Relaxed crystal structures

Zn4Sn2O7(O3) (Imm2), relaxed in r2SCAN:
{"group": "Imm2", "cell": {"a": 7.922, "b": 11.581, "c": 5.494}, "sites": [["Zn", "8e", 0.2185, 0.1477, 0], ["Sn", "4d", 0, 0.1485, 0.4828], ["O", "2a", 0, 0, 0.3131], ["O", "2b", 0, 0.5, 0.6241], ["O", "4c", 0.3495, 0, 0.9716], ["O", "4d", 0, 0.1306, 0.8341], ["O", "8e", 0.1958, 0.2173, 0.3256]]}

Cd2SiO5 (Imm2), relaxed in r2SCAN:
{"group": "Imm2", "cell": {"a": 8.247, "b": 11.976, "c": 5.396}, "sites": [["Cd", "8e", 0.228, 0.1553, 0], ["Si", "4d", 0, 0.1304, 0.4963], ["O", "2a", 0, 0, 0.402], ["O", "2b", 0, 0.5, 0.6049], ["O", "4c", 0.3602, 0, 0.9445], ["O", "4d", 0, 0.1407, 0.7963], ["O", "8e", 0.1631, 0.1883, 0.3853]]}

Zn4Ge2O7(O3) (Imm2), relaxed in r2SCAN:
{"group": "Imm2", "cell": {"a": 7.784, "b": 11.34, "c": 5.212}, "sites": [["Zn", "8e", 0.2221, 0.1511, 0], ["Ge", "4d", 0, 0.1402, 0.484], ["O", "2a", 0, 0, 0.3393], ["O", "2b", 0, 0.5, 0.6256], ["O", "4c", 0.3483, 0, 0.9632], ["O", "4d", 0, 0.1376, 0.818], ["O", "8e", 0.1831, 0.2055, 0.3538]]}

Cd4Ge2O7(O3) (Imm2), relaxed in r2SCAN:
{"group": "Imm2", "cell": {"a": 8.336, "b": 12.282, "c": 5.492}, "sites": [["Cd", "8e", 0.2291, 0.1518, 0], ["Ge", "4d", 0, 0.132, 0.4905], ["O", "2a", 0, 0, 0.3585], ["O", "2b", 0, 0.5, 0.6051], ["O", "4c", 0.3613, 0, 0.9483], ["O", "4d", 0, 0.1344, 0.8075], ["O", "8e", 0.1735, 0.1939, 0.3776]]}
